Relaxed surfaces of Ir2Ni13O16 (R-3m)

Miller indices refer to the conventional cell with roughly a = 6.0 Å, c = 29.0 Å. A slab's termination, or an adsorbate's site, needn't be the most stable one. Unless it was free, the lattice is the bulk crystal's, which may come from another functional.

A (10-14) slab (4 Ir, 26 Ni and 32 O atoms, net moment 2 μB), relaxed in r2SCAN+U with the first 15 atoms held:
62
Lattice="5.9646 0 0 0 11.9006 0 0 0 20.7694" pbc="T T F"
Ir 0.002 11.809 5.793
O 1.386 1.307 5.939
O 4.581 1.306 5.939
Ir 0.002 5.944 5.918
Ni 2.983 8.863 5.95
Ni 2.983 0.048 5.976
Ni 0.002 2.947 5.973
O 1.39 4.504 5.995
O 4.579 4.506 5.994
Ni 2.982 5.767 6.007
O 4.442 7.448 6.011
O 1.522 7.45 6.01
Ni 0.001 8.865 6.01
O 1.506 10.344 5.964
O 4.46 10.345 5.964
O 0.001 5.944 7.883
Ni 1.498 1.468 7.988
Ni 4.469 1.468 7.988
O 0.001 2.928 8.031
Ni 1.501 4.401 8.04
Ni 4.466 4.401 8.039
O 2.983 5.905 8.049
O 2.983 8.909 8.027
Ni 1.484 10.387 8.04
Ni 4.483 10.387 8.04
O 2.984 11.862 8.026
O 2.984 2.912 8.13
Ni 1.485 7.373 8.084
Ni 4.482 7.372 8.084
O 0.001 8.895 8.063
O 0.002 11.851 8.139
Ni 0.001 3.003 10.144
O 1.566 4.343 10.144
O 4.401 4.344 10.144
Ni 2.983 5.899 10.146
O 1.568 7.479 10.147
O 4.399 7.479 10.147
O 1.473 1.423 10.159
O 4.494 1.422 10.159
Ir 2.984 2.902 10.175
Ni 0.001 8.827 10.165
Ir 2.983 8.922 10.154
O 1.473 10.402 10.164
O 4.494 10.402 10.164
Ni 0.001 11.876 10.176
Ni 2.983 11.873 10.161
Ni 1.476 1.462 12.236
Ni 4.491 1.462 12.236
O 0.001 2.942 12.201
Ni 1.435 4.502 12.184
Ni 4.532 4.502 12.184
O 2.983 5.919 12.186
Ni 1.429 7.319 12.184
Ni 4.538 7.319 12.183
O 0.001 8.893 12.211
O 2.983 8.909 12.211
Ni 1.475 10.387 12.236
Ni 4.492 10.387 12.236
O 0.001 11.867 12.244
O 2.983 11.864 12.227
O 2.983 2.927 12.277
O 0.001 5.916 12.48

A (10-14) slab with H2O added as an adsorbate (2 H, 4 Ir, 26 Ni and 33 O atoms, net moment 2 μB), relaxed in r2SCAN+U with the first 15 atoms held:
65
Lattice="5.9646 0 0 0 11.9006 0 0 0 20.7694" pbc="T T F"
Ir 0.002 11.809 5.793
O 1.386 1.307 5.939
O 4.581 1.306 5.939
Ir 0.002 5.944 5.918
Ni 2.983 8.863 5.95
Ni 2.983 0.048 5.976
Ni 0.002 2.947 5.973
O 1.39 4.504 5.995
O 4.579 4.506 5.994
Ni 2.982 5.767 6.007
O 4.442 7.448 6.011
O 1.522 7.45 6.01
Ni 0.001 8.865 6.01
O 1.506 10.344 5.964
O 4.46 10.345 5.964
O 0.001 5.944 7.884
Ni 1.498 1.469 7.986
Ni 4.469 1.468 7.986
O 0.001 2.928 8.031
Ni 1.501 4.403 8.04
Ni 4.466 4.402 8.037
O 2.984 5.905 8.05
O 2.985 8.908 8.027
Ni 1.482 10.386 8.039
Ni 4.483 10.386 8.039
O 2.983 11.862 8.026
O 2.984 2.912 8.128
Ni 1.484 7.373 8.084
Ni 4.482 7.372 8.093
O 0 8.894 8.066
O 0 11.852 8.137
Ni 0.003 3.002 10.141
O 1.565 4.342 10.143
O 4.406 4.343 10.142
Ni 2.991 5.902 10.147
O 1.563 7.48 10.146
O 1.475 1.426 10.158
O 4.495 1.421 10.157
Ir 2.985 2.903 10.172
O 4.396 7.482 10.17
Ni 5.959 8.822 10.174
Ir 2.979 8.924 10.153
O 1.468 10.41 10.158
O 4.49 10.402 10.165
Ni 0 11.877 10.171
Ni 2.982 11.874 10.156
Ni 1.476 1.46 12.233
Ni 4.493 1.462 12.233
O 0 2.937 12.202
Ni 1.453 4.481 12.191
Ni 4.528 4.493 12.176
O 2.972 5.903 12.174
Ni 1.435 7.315 12.169
O 0.015 8.911 12.226
O 2.971 8.92 12.205
Ni 1.474 10.394 12.228
Ni 4.492 10.398 12.228
O 2.984 11.867 12.226
O 5.964 11.872 12.243
O 2.989 2.925 12.279
Ni 4.481 7.364 12.276
O 0.033 5.88 12.544
H 5.404 6.493 14.035
O 4.718 7.129 14.384
H 5.22 7.883 14.712

A (10-14) slab with H2O added as an adsorbate (2 H, 4 Ir, 26 Ni and 33 O atoms, net moment 2 μB), relaxed in r2SCAN+U with the first 15 atoms held:
65
Lattice="5.9646 0 0 0 11.9006 0 0 0 20.7694" pbc="T T F"
Ir 0.002 11.809 5.793
O 1.386 1.307 5.939
O 4.581 1.306 5.939
Ir 0.002 5.944 5.918
Ni 2.983 8.863 5.95
Ni 2.983 0.048 5.976
Ni 0.002 2.947 5.973
O 1.39 4.504 5.995
O 4.579 4.506 5.994
Ni 2.982 5.767 6.007
O 4.442 7.448 6.011
O 1.522 7.45 6.01
Ni 0.001 8.865 6.01
O 1.506 10.344 5.964
O 4.46 10.345 5.964
O 0.001 5.942 7.885
Ni 1.497 1.468 7.994
Ni 4.469 1.47 7.989
O 0.001 2.929 8.036
Ni 1.5 4.4 8.041
Ni 4.466 4.4 8.041
O 2.983 5.903 8.049
O 2.984 8.909 8.026
Ni 1.484 10.388 8.038
Ni 4.484 10.389 8.038
O 2.984 11.864 8.027
O 2.98 2.91 8.141
Ni 1.484 7.372 8.083
Ni 4.482 7.372 8.083
O 0.002 8.893 8.061
O 0.003 11.854 8.137
O 1.563 4.342 10.146
O 4.405 4.345 10.142
Ni 2.986 5.902 10.142
O 1.567 7.476 10.145
O 4.399 7.477 10.144
O 1.471 1.425 10.175
O 4.499 1.433 10.161
Ir 2.985 2.905 10.185
Ni 0.005 2.998 10.155
Ni 0.001 8.828 10.161
Ir 2.983 8.92 10.151
O 1.475 10.4 10.159
O 4.492 10.399 10.151
Ni 0.004 11.877 10.173
Ni 2.981 11.875 10.159
Ni 4.491 1.446 12.223
O 5.945 2.972 12.244
Ni 1.431 4.533 12.163
Ni 4.523 4.513 12.181
O 2.98 5.929 12.186
Ni 1.429 7.334 12.184
Ni 4.536 7.329 12.182
O 0.001 8.893 12.208
O 2.979 8.904 12.209
Ni 1.473 10.39 12.232
Ni 4.492 10.384 12.228
O 3 11.848 12.217
O 5.951 11.851 12.224
Ni 1.488 1.438 12.306
O 3.007 2.948 12.292
O 0.001 5.927 12.491
H 0.627 2.507 14.113
O 1.29 1.845 14.389
H 2.091 2.364 14.54

A (10-14) slab with H2O added as an adsorbate (2 H, 4 Ir, 26 Ni and 33 O atoms, net moment 2 μB), relaxed in r2SCAN+U with the first 16 atoms held:
65
Lattice="5.9646 0 0 0 11.9006 0 0 0 20.7694" pbc="T T F"
O 0.001 5.927 5.793
O 2.982 2.933 5.998
O 0 11.872 6.047
Ni 1.473 1.47 6.053
Ni 4.492 1.47 6.053
O 0 2.952 6.08
Ni 1.435 4.509 6.09
Ni 4.531 4.51 6.09
O 2.984 5.933 6.085
Ni 1.429 7.329 6.09
Ni 4.537 7.328 6.091
O 2.981 8.923 6.094
O 5.964 8.901 6.069
Ni 1.472 10.398 6.054
Ni 4.491 10.398 6.054
O 2.982 11.869 6.064
O 1.47 1.437 8.128
O 4.494 1.436 8.128
Ir 2.983 2.918 8.108
Ni 0 3.02 8.141
O 1.564 4.356 8.14
O 4.401 4.357 8.14
Ni 2.983 5.907 8.132
O 1.568 7.482 8.132
O 4.396 7.482 8.133
Ni 0 8.827 8.114
Ir 2.982 8.925 8.137
O 1.473 10.41 8.123
O 4.491 10.41 8.123
Ni 0 11.885 8.11
Ni 2.982 11.883 8.125
O 0.001 11.863 10.142
O 2.982 2.933 10.155
O 2.983 5.899 10.235
Ni 1.474 7.364 10.198
Ni 4.491 7.363 10.199
O 5.963 8.901 10.209
Ni 1.483 10.389 10.236
Ni 4.481 10.389 10.236
Ni 1.499 1.48 10.29
Ni 4.465 1.48 10.291
O 5.963 2.946 10.257
Ni 1.486 4.425 10.262
Ni 4.477 4.426 10.263
O 2.982 8.91 10.258
O 2.982 11.872 10.252
O 0.002 5.952 10.438
Ni 5.963 8.848 12.248
Ni 2.982 0.042 12.295
O 1.381 1.303 12.339
O 4.584 1.301 12.341
Ni 0 2.928 12.299
Ni 2.974 5.793 12.262
O 1.527 7.447 12.269
O 4.43 7.447 12.27
Ni 2.98 8.866 12.319
O 1.503 10.342 12.306
O 4.46 10.343 12.307
O 1.384 4.5 12.358
O 4.569 4.499 12.362
Ir 5.957 5.94 12.449
Ir 0.001 11.796 12.473
H 5.157 4.923 14.547
H 0.726 4.964 14.639
O 5.91 5.54 14.579

A (10-14) slab with NH3 added as an adsorbate (3 H, 4 Ir, 1 N, 26 Ni and 32 O atoms, net moment 2 μB), relaxed in r2SCAN+U with the first 16 atoms held:
66
Lattice="5.9646 0 0 0 11.9006 0 0 0 20.7694" pbc="T T F"
O 0.001 5.927 5.793
O 2.982 2.933 5.998
O 0 11.872 6.047
Ni 1.473 1.47 6.053
Ni 4.492 1.47 6.053
O 0 2.952 6.08
Ni 1.435 4.509 6.09
Ni 4.531 4.51 6.09
O 2.984 5.933 6.085
Ni 1.429 7.329 6.09
Ni 4.537 7.328 6.091
O 2.981 8.923 6.094
O 5.964 8.901 6.069
Ni 1.472 10.398 6.054
Ni 4.491 10.398 6.054
O 2.982 11.869 6.064
O 1.468 1.436 8.13
O 4.497 1.436 8.13
Ir 2.983 2.915 8.109
O 1.563 4.354 8.141
O 4.402 4.355 8.141
Ni 2.982 5.904 8.131
O 1.567 7.483 8.133
O 4.398 7.483 8.133
Ni 0 8.828 8.111
Ir 2.982 8.926 8.134
O 1.471 10.41 8.12
O 4.493 10.41 8.12
Ni 0 11.887 8.112
Ni 2.982 11.885 8.124
Ni 0 3.019 8.151
O 2.982 2.928 10.155
O 2.982 5.916 10.222
Ni 1.482 7.374 10.197
Ni 4.482 7.373 10.197
O 0 8.895 10.202
Ni 1.483 10.389 10.228
Ni 4.482 10.389 10.228
O 0 11.858 10.152
O 2.982 11.863 10.236
Ni 1.496 1.485 10.301
Ni 4.469 1.486 10.302
O 0.001 2.944 10.288
Ni 1.497 4.412 10.268
Ni 4.468 4.411 10.269
O 2.983 8.909 10.255
O 0 5.956 10.452
Ni 0 8.86 12.242
Ni 2.983 0.011 12.278
O 1.41 1.267 12.338
O 4.553 1.267 12.337
O 1.409 4.552 12.317
O 4.55 4.552 12.315
Ni 2.98 5.811 12.259
O 1.529 7.463 12.274
O 4.433 7.462 12.273
Ni 2.982 8.873 12.314
O 1.498 10.331 12.302
O 4.467 10.33 12.301
Ni 0.004 2.967 12.41
Ir 5.962 5.966 12.421
Ir 0 11.803 12.464
N 5.92 2.874 14.447
H 0.163 1.923 14.731
H 4.985 3.113 14.753
H 0.622 3.5 14.879

A (10-14) slab with NH3 added as an adsorbate (3 H, 4 Ir, 1 N, 26 Ni and 32 O atoms, net moment 2 μB), relaxed in r2SCAN+U with the first 15 atoms held:
66
Lattice="5.9646 0 0 0 11.9006 0 0 0 20.7694" pbc="T T F"
Ir 0.002 11.809 5.793
O 1.386 1.307 5.939
O 4.581 1.306 5.939
Ir 0.002 5.944 5.918
Ni 2.983 8.863 5.95
Ni 2.983 0.048 5.976
Ni 0.002 2.947 5.973
O 1.39 4.504 5.995
O 4.579 4.506 5.994
Ni 2.982 5.767 6.007
O 4.442 7.448 6.011
O 1.522 7.45 6.01
Ni 0.001 8.865 6.01
O 1.506 10.344 5.964
O 4.46 10.345 5.964
O 0.001 5.943 7.883
Ni 1.498 1.467 7.995
Ni 4.469 1.467 7.991
O 0.003 2.926 8.033
Ni 1.501 4.399 8.04
Ni 4.465 4.398 8.038
O 2.983 5.905 8.047
O 2.984 8.911 8.027
Ni 1.485 10.39 8.039
Ni 4.485 10.392 8.039
O 2.983 11.864 8.028
O 2.978 2.906 8.132
Ni 1.485 7.372 8.081
Ni 4.482 7.372 8.081
O 0.002 8.895 8.062
O 0.006 11.855 8.142
Ni 0.006 2.999 10.148
O 1.568 4.344 10.145
O 4.405 4.35 10.129
Ni 2.987 5.9 10.141
O 1.569 7.477 10.143
O 4.4 7.478 10.142
Ir 2.984 8.92 10.15
O 1.471 1.422 10.201
O 4.492 1.423 10.162
Ir 2.987 2.905 10.179
Ni 0.001 8.825 10.16
O 1.476 10.401 10.163
O 4.493 10.4 10.15
Ni 0.006 11.88 10.183
Ni 2.977 11.877 10.17
Ni 4.494 1.461 12.217
O 5.942 2.97 12.204
Ni 1.425 4.516 12.166
Ni 4.527 4.503 12.174
O 2.98 5.924 12.188
Ni 1.431 7.324 12.179
Ni 4.538 7.318 12.175
O 0.007 8.887 12.211
O 2.984 8.896 12.213
Ni 1.477 10.385 12.224
Ni 4.496 10.38 12.224
O 3.011 11.834 12.238
O 3.01 2.959 12.276
O 5.949 11.845 12.25
Ni 1.486 1.471 12.357
O 0.001 5.925 12.497
N 1.474 1.494 14.444
H 1.981 0.709 14.837
H 0.519 1.447 14.783
H 1.887 2.35 14.799

A (10-14) slab with NH3 added as an adsorbate (3 H, 4 Ir, 1 N, 26 Ni and 32 O atoms, net moment 2 μB), relaxed in r2SCAN+U with the first 16 atoms held:
66
Lattice="5.9646 0 0 0 11.9006 0 0 0 20.7694" pbc="T T F"
O 0.001 5.927 5.793
O 2.982 2.933 5.998
O 0 11.872 6.047
Ni 1.473 1.47 6.053
Ni 4.492 1.47 6.053
O 0 2.952 6.08
Ni 1.435 4.509 6.09
Ni 4.531 4.51 6.09
O 2.984 5.933 6.085
Ni 1.429 7.329 6.09
Ni 4.537 7.328 6.091
O 2.981 8.923 6.094
O 5.964 8.901 6.069
Ni 1.472 10.398 6.054
Ni 4.491 10.398 6.054
O 2.982 11.869 6.064
O 1.47 1.434 8.128
O 4.493 1.434 8.128
Ir 2.982 2.916 8.107
Ni 5.964 3.016 8.14
O 1.564 4.357 8.137
O 4.4 4.357 8.137
Ni 2.982 5.908 8.13
O 1.566 7.482 8.134
O 4.396 7.483 8.135
Ni 5.963 8.831 8.114
Ir 2.981 8.927 8.136
O 1.473 10.411 8.123
O 4.489 10.411 8.124
Ni 2.981 11.884 8.135
Ni 5.964 11.885 8.111
O 5.964 11.853 10.143
O 2.981 2.934 10.151
O 5.962 2.95 10.245
O 2.98 5.912 10.232
Ni 1.48 7.377 10.201
Ni 4.48 7.376 10.202
O 5.962 8.891 10.202
Ni 1.484 10.398 10.241
Ni 4.477 10.398 10.242
Ni 1.5 1.479 10.299
Ni 4.461 1.48 10.3
Ni 1.497 4.416 10.254
Ni 4.464 4.416 10.255
O 2.981 8.91 10.257
O 2.982 11.876 10.28
O 5.963 5.955 10.454
Ni 5.961 8.864 12.241
O 1.346 1.346 12.33
O 4.606 1.347 12.335
Ni 5.964 2.97 12.302
O 1.389 4.524 12.315
O 4.572 4.524 12.317
Ni 2.979 5.796 12.269
O 1.532 7.457 12.28
O 4.425 7.455 12.281
Ni 2.978 8.887 12.308
O 1.472 10.335 12.303
O 4.482 10.331 12.307
Ni 2.978 0.063 12.4
Ir 5.962 5.959 12.423
Ir 5.956 11.825 12.467
N 2.935 0.139 14.447
H 3.134 1.103 14.687
H 2.003 11.809 14.773
H 3.612 11.443 14.906

A (10-14) slab with NH3 added as an adsorbate (3 H, 4 Ir, 1 N, 26 Ni and 32 O atoms, net moment 2 μB), relaxed in r2SCAN+U with the first 16 atoms held:
66
Lattice="5.9646 0 0 0 11.9006 0 0 0 20.7694" pbc="T T F"
O 0.001 5.927 5.793
O 2.982 2.933 5.998
O 0 11.872 6.047
Ni 1.473 1.47 6.053
Ni 4.492 1.47 6.053
O 0 2.952 6.08
Ni 1.435 4.509 6.09
Ni 4.531 4.51 6.09
O 2.984 5.933 6.085
Ni 1.429 7.329 6.09
Ni 4.537 7.328 6.091
O 2.981 8.923 6.094
O 5.964 8.901 6.069
Ni 1.472 10.398 6.054
Ni 4.491 10.398 6.054
O 2.982 11.869 6.064
O 1.472 1.434 8.123
O 4.493 1.433 8.123
Ir 2.983 2.916 8.106
Ni 0 3.02 8.139
O 1.566 4.359 8.139
O 4.399 4.359 8.14
Ni 2.983 5.909 8.144
O 1.569 7.48 8.141
O 4.396 7.48 8.142
Ni 0 8.825 8.114
Ir 2.982 8.925 8.137
O 1.473 10.41 8.119
O 4.491 10.41 8.119
Ni 0 11.885 8.107
Ni 2.982 11.883 8.121
O 0.001 11.861 10.139
O 0 2.937 10.237
O 2.983 2.926 10.151
Ni 1.485 7.375 10.215
Ni 4.481 7.376 10.216
O 0 8.907 10.199
Ni 1.484 10.396 10.229
Ni 4.481 10.396 10.229
O 2.983 11.875 10.244
Ni 1.498 1.48 10.286
Ni 4.468 1.48 10.287
Ni 1.502 4.417 10.259
Ni 4.463 4.415 10.26
O 2.983 5.909 10.275
O 2.984 8.91 10.259
O 0.002 5.959 10.447
Ni 0 8.893 12.24
Ni 2.984 0.048 12.287
O 1.384 1.309 12.339
O 4.583 1.309 12.341
Ni 0.003 2.937 12.293
O 1.357 4.483 12.301
O 4.607 4.475 12.301
O 1.486 7.496 12.287
O 4.478 7.498 12.291
Ni 2.981 8.874 12.313
O 1.514 10.365 12.301
O 4.451 10.366 12.303
Ni 2.98 5.776 12.374
Ir 5.961 5.938 12.417
Ir 0.001 11.811 12.472
N 3.029 5.746 14.423
H 3.336 4.811 14.664
H 2.125 5.917 14.843
H 3.69 6.417 14.796

A (10-14) slab with NH3 added as an adsorbate (3 H, 4 Ir, 1 N, 26 Ni and 32 O atoms, net moment 2 μB), relaxed in r2SCAN+U with the first 16 atoms held:
66
Lattice="5.9646 0 0 0 11.9006 0 0 0 20.7694" pbc="T T F"
O 0.001 5.927 5.793
O 2.982 2.933 5.998
O 0 11.872 6.047
Ni 1.473 1.47 6.053
Ni 4.492 1.47 6.053
O 0 2.952 6.08
Ni 1.435 4.509 6.09
Ni 4.531 4.51 6.09
O 2.984 5.933 6.085
Ni 1.429 7.329 6.09
Ni 4.537 7.328 6.091
O 2.981 8.923 6.094
O 5.964 8.901 6.069
Ni 1.472 10.398 6.054
Ni 4.491 10.398 6.054
O 2.982 11.869 6.064
O 1.463 1.441 8.129
O 4.492 1.443 8.134
Ir 2.977 2.919 8.109
Ni 5.955 3.016 8.141
O 1.559 4.356 8.127
O 4.396 4.355 8.134
Ni 2.987 5.911 8.13
O 1.574 7.48 8.133
O 4.397 7.481 8.128
Ni 0.005 8.825 8.115
Ir 2.985 8.924 8.139
O 1.476 10.411 8.122
O 4.492 10.412 8.124
Ni 0 11.884 8.112
Ni 2.979 11.884 8.128
O 0.003 11.863 10.14
O 2.962 2.949 10.16
Ni 1.445 4.465 10.175
Ni 4.517 7.34 10.178
Ni 1.471 7.352 10.213
O 0.012 8.899 10.21
Ni 1.49 10.389 10.237
Ni 4.487 10.386 10.235
Ni 1.49 1.492 10.301
Ni 4.455 1.485 10.292
O 0.011 2.962 10.285
Ni 4.478 4.444 10.271
O 2.955 5.885 10.253
O 2.992 8.905 10.262
O 2.981 11.878 10.253
O 0.012 5.918 10.376
O 4.486 7.419 12.232
Ni 0.028 8.844 12.247
Ni 2.952 0.047 12.299
O 1.329 1.322 12.343
O 4.549 1.294 12.339
Ni 5.854 2.917 12.342
O 4.59 4.52 12.334
Ni 3.057 5.855 12.297
O 1.578 7.451 12.305
Ni 3.008 8.87 12.321
O 1.508 10.346 12.304
O 4.459 10.34 12.31
Ir 0.035 5.953 12.509
Ir 5.952 11.79 12.475
O 1.452 4.479 12.663
H 1.428 4.487 13.66
N 0.209 5.733 14.508
H 5.32 5.408 14.954
H 0.488 6.568 15.016

A (10-14) slab with NH3 added as an adsorbate (3 H, 4 Ir, 1 N, 26 Ni and 32 O atoms, net moment 2 μB), relaxed in r2SCAN+U with the first 16 atoms held:
66
Lattice="5.9646 0 0 0 11.9006 0 0 0 20.7694" pbc="T T F"
O 0.001 5.927 5.793
O 2.982 2.933 5.998
O 0 11.872 6.047
Ni 1.473 1.47 6.053
Ni 4.492 1.47 6.053
O 0 2.952 6.08
Ni 1.435 4.509 6.09
Ni 4.531 4.51 6.09
O 2.984 5.933 6.085
Ni 1.429 7.329 6.09
Ni 4.537 7.328 6.091
O 2.981 8.923 6.094
O 5.964 8.901 6.069
Ni 1.472 10.398 6.054
Ni 4.491 10.398 6.054
O 2.982 11.869 6.064
O 1.47 1.435 8.128
O 4.494 1.435 8.128
Ir 2.982 2.917 8.108
Ni 0 3.021 8.14
O 1.564 4.356 8.137
O 4.4 4.356 8.137
Ni 2.982 5.907 8.132
O 1.568 7.482 8.134
O 4.396 7.482 8.134
Ni 0 8.825 8.114
Ir 2.982 8.924 8.138
O 1.473 10.41 8.123
O 4.491 10.41 8.123
Ni 0 11.885 8.111
Ni 2.982 11.883 8.124
O 0 11.86 10.145
O 2.983 2.934 10.154
O 2.981 5.909 10.235
Ni 1.468 7.359 10.204
Ni 4.495 7.358 10.203
O 0 8.901 10.208
Ni 1.484 10.391 10.233
Ni 4.481 10.391 10.233
Ni 1.5 1.484 10.29
Ni 4.465 1.484 10.29
O 0 2.941 10.254
Ni 1.482 4.431 10.256
Ni 4.482 4.432 10.257
O 2.982 8.907 10.261
O 2.983 11.874 10.252
O 5.963 5.944 10.433
Ni 0.001 8.862 12.239
Ni 2.983 0.049 12.291
O 1.381 1.31 12.343
O 4.584 1.309 12.344
Ni 5.964 2.946 12.296
O 1.394 4.503 12.34
O 4.574 4.505 12.34
Ni 2.982 5.773 12.254
O 1.524 7.462 12.298
O 4.439 7.458 12.294
Ni 2.984 8.871 12.314
O 4.461 10.349 12.307
O 1.506 10.351 12.307
Ir 0.002 5.945 12.473
Ir 0.001 11.807 12.474
N 0.017 5.693 14.54
H 0.816 5.1 14.763
H 5.141 5.18 14.805
H 0.072 6.53 15.111

A (10-14) slab with NH3 added as an adsorbate (3 H, 4 Ir, 1 N, 26 Ni and 32 O atoms, net moment 4 μB), relaxed in r2SCAN+U with the first 16 atoms held:
66
Lattice="5.9646 0 0 0 11.9006 0 0 0 20.7694" pbc="T T F"
O 0.001 5.927 5.793
O 2.982 2.933 5.998
O 0 11.872 6.047
Ni 1.473 1.47 6.053
Ni 4.492 1.47 6.053
O 0 2.952 6.08
Ni 1.435 4.509 6.09
Ni 4.531 4.51 6.09
O 2.984 5.933 6.085
Ni 1.429 7.329 6.09
Ni 4.537 7.328 6.091
O 2.981 8.923 6.094
O 5.964 8.901 6.069
Ni 1.472 10.398 6.054
Ni 4.491 10.398 6.054
O 2.982 11.869 6.064
O 1.461 1.428 8.135
O 4.503 1.428 8.134
Ir 2.982 2.913 8.104
Ni 0 3.019 8.141
O 1.567 4.353 8.133
O 4.398 4.353 8.133
Ni 2.982 5.908 8.132
O 1.57 7.485 8.133
O 4.395 7.486 8.133
Ni 0 8.827 8.116
Ir 2.982 8.929 8.134
O 1.463 10.415 8.128
O 4.501 10.415 8.127
Ni 0 11.883 8.124
Ni 2.982 11.882 8.128
O 2.983 2.941 10.143
O 0.001 2.95 10.24
O 2.983 5.908 10.227
Ni 1.483 7.371 10.207
Ni 4.483 7.371 10.207
O 0.001 8.892 10.205
O 2.982 8.892 10.243
Ni 1.494 10.38 10.246
Ni 4.469 10.38 10.244
O 2.981 11.874 10.228
Ni 1.509 1.499 10.301
Ni 4.456 1.5 10.3
Ni 1.498 4.42 10.258
Ni 4.467 4.42 10.258
O 5.962 11.841 10.291
O 0 5.952 10.452
Ni 0.001 8.867 12.241
Ni 2.987 0.06 12.269
O 1.405 1.356 12.332
O 4.565 1.356 12.33
Ni 0 2.955 12.293
O 1.394 4.515 12.315
O 4.571 4.515 12.314
Ni 2.982 5.783 12.272
O 1.535 7.447 12.278
O 4.434 7.451 12.278
Ni 2.984 8.87 12.31
O 1.538 10.319 12.303
O 4.428 10.324 12.298
Ir 0 5.953 12.425
Ir 0.004 11.818 12.414
N 0.029 0.144 14.442
H 0.834 0.736 14.66
H 5.156 0.658 14.717
H 0.09 11.197 14.997

A (10-14) slab (4 Ir, 26 Ni and 32 O atoms, net moment 2 μB), relaxed in r2SCAN+U with the first 16 atoms held:
62
Lattice="5.9646 0 0 0 11.9006 0 0 0 20.7694" pbc="T T F"
O 0.001 5.927 5.793
O 2.982 2.933 5.998
O 0 11.872 6.047
Ni 1.473 1.47 6.053
Ni 4.492 1.47 6.053
O 0 2.952 6.08
Ni 1.435 4.509 6.09
Ni 4.531 4.51 6.09
O 2.984 5.933 6.085
Ni 1.429 7.329 6.09
Ni 4.537 7.328 6.091
O 2.981 8.923 6.094
O 5.964 8.901 6.069
Ni 1.472 10.398 6.054
Ni 4.491 10.398 6.054
O 2.982 11.869 6.064
O 1.471 1.436 8.125
O 4.493 1.435 8.125
Ir 2.982 2.916 8.106
Ni 0 3.018 8.141
O 1.564 4.357 8.138
O 4.401 4.357 8.138
Ni 2.982 5.908 8.133
O 1.567 7.482 8.137
O 4.397 7.482 8.138
Ni 0 8.828 8.115
Ir 2.982 8.926 8.138
O 1.473 10.409 8.122
O 4.491 10.409 8.122
Ni 0 11.885 8.109
Ni 2.982 11.883 8.125
O 0.001 11.861 10.137
O 2.982 2.929 10.151
O 2.982 5.911 10.239
Ni 1.482 7.376 10.208
Ni 4.482 7.376 10.209
O 0 8.899 10.211
Ni 1.484 10.394 10.237
Ni 4.481 10.394 10.237
Ni 1.497 1.481 10.291
Ni 4.468 1.481 10.291
O 0 2.944 10.255
Ni 1.497 4.414 10.256
Ni 4.467 4.414 10.257
O 2.983 8.91 10.261
O 2.982 11.873 10.252
O 0 5.953 10.453
Ni 2.983 0.056 12.299
O 1.38 1.312 12.335
O 4.584 1.31 12.335
Ni 0 2.956 12.316
O 1.385 4.512 12.31
O 4.578 4.513 12.31
Ni 2.981 5.772 12.277
O 1.523 7.464 12.281
O 4.439 7.462 12.281
Ni 0 8.869 12.253
Ni 2.983 8.876 12.326
O 1.505 10.352 12.305
O 4.46 10.352 12.305
Ir 5.964 5.953 12.423
Ir 0.001 11.81 12.471
